Relaxed surfaces of Cr2Ta2O11 (R-3m)

Miller indices refer to the conventional cell with roughly a = 5.5 Å, c = 23.6 Å. A slab's termination, or an adsorbate's site, needn't be the most stable one. Unless it was free, the lattice is the bulk crystal's, which may come from another functional.

A (0001) slab (2 Cr, 11 O and 2 Ta atoms), relaxed in r2SCAN+rVV10:
15
Lattice="5.5271 0 0 -2.7635 4.7866 0 0 0 23.6696" pbc="T T F"
O 0 0 7.451
Cr 0 0 9.005
O 0 1.578 9.551
O -1.397 3.998 9.551
O 1.397 3.998 9.551
Ta 0 3.191 10.808
O 2.764 0 11.835
O -1.382 2.393 11.835
O 1.382 2.393 11.835
Ta 2.764 1.596 12.862
O 1.366 0.789 14.118
O 4.161 0.789 14.118
O 2.764 3.209 14.118
Cr 0 0 14.664
O 0 0 16.219

A (0001) slab with H added as an adsorbate (2 Cr, 1 H, 11 O and 2 Ta atoms, net moment 1 μB), relaxed in r2SCAN+rVV10 with the first 9 atoms held:
16
Lattice="5.5271 0 0 -2.7635 4.7866 0 0 0 23.6696" pbc="T T F"
O 0 0 6.201
Cr 0 0 7.755
O 0 1.578 8.301
O -1.397 3.998 8.301
O 1.397 3.998 8.301
Ta 0 3.191 9.558
O 2.764 0 10.585
O -1.382 2.393 10.585
O 1.382 2.393 10.585
Ta 2.751 1.588 11.611
O 1.419 0.82 12.894
O 4.195 0.847 12.891
O 2.832 3.209 12.89
Cr 0.006 0.003 13.377
O 0.107 0.061 15.125
H 0.906 0.523 15.415

A (0001) slab with H added as an adsorbate (2 Cr, 1 H, 11 O and 2 Ta atoms, net moment 1 μB), relaxed in r2SCAN+rVV10 with the first 9 atoms held:
16
Lattice="5.5271 0 0 -2.7635 4.7866 0 0 0 23.6696" pbc="T T F"
O 0 0 6.201
Cr 0 0 7.755
O 0 1.578 8.301
O -1.397 3.998 8.301
O 1.397 3.998 8.301
Ta 0 3.191 9.558
O 2.764 0 10.585
O -1.382 2.393 10.585
O 1.382 2.393 10.585
Ta 2.736 1.632 11.603
O 1.356 0.72 12.818
O 2.707 3.087 12.903
O 4.046 0.768 13.145
Cr -2.644 4.686 13.573
H 3.767 1.257 13.933
O -2.616 4.604 15.133

A (0001) slab (2 Cr, 11 O and 2 Ta atoms), relaxed in HSE06+D4 with the first 9 atoms held:
15
Lattice="5.5271 0 0 -2.7635 4.7866 0 0 0 23.6696" pbc="T T F"
O 0 0 6.201
Cr 0 0 7.755
O 0 1.578 8.301
O -1.397 3.998 8.301
O 1.397 3.998 8.301
Ta 0 3.191 9.558
O 2.764 0 10.585
O -1.382 2.393 10.585
O 1.382 2.393 10.585
Ta 2.764 1.596 11.602
O 1.358 0.784 12.851
O 4.169 0.784 12.851
O 2.764 3.219 12.851
Cr 0 0 13.386
O 0 0 14.923

A (0001) slab with H added as an adsorbate (2 Cr, 1 H, 11 O and 2 Ta atoms, net moment 1 μB), relaxed in HSE06+D4 with the first 9 atoms held:
16
Lattice="5.5271 0 0 -2.7635 4.7866 0 0 0 23.6696" pbc="T T F"
O 0 0 6.201
Cr 0 0 7.755
O 0 1.578 8.301
O -1.397 3.998 8.301
O 1.397 3.998 8.301
Ta 0 3.191 9.558
O 2.764 0 10.585
O -1.382 2.393 10.585
O 1.382 2.393 10.585
Ta 2.745 1.585 11.605
O 1.437 0.83 12.895
O 4.223 0.854 12.866
O 2.852 3.231 12.865
Cr 0.015 0.009 13.346
O 0.107 0.061 15.084
H 0.899 0.519 15.388

A (0001) slab (4 Cr, 22 O and 4 Ta atoms), relaxed in r2SCAN+rVV10:
30
Lattice="5.5271 0 0 -2.7635 4.7866 0 0 0 31.6008" pbc="T T F"
O 0 0 7.453
Cr 0 0 9.008
O 0 1.578 9.552
O -1.397 3.998 9.552
O 1.397 3.998 9.552
Ta 0 3.191 10.809
O 2.764 0.001 11.833
O 1.383 2.393 11.833
O 4.144 2.393 11.833
Ta 2.764 1.596 12.859
O 1.364 0.787 14.113
O 4.163 0.787 14.113
O 2.764 3.212 14.113
Cr 0 0 14.653
O 0 3.191 15.382
O 0 0 16.219
Cr 0 3.191 16.948
O -1.364 2.404 17.488
O 1.364 2.404 17.488
O 0 4.766 17.488
Ta 2.764 1.596 18.742
O 1.383 0.798 19.767
O 4.144 0.798 19.767
O 2.764 3.19 19.767
Ta 0 0 20.792
O 0 1.613 22.049
O -1.367 3.98 22.049
O 1.367 3.98 22.049
Cr 0 3.191 22.593
O 0 3.191 24.148
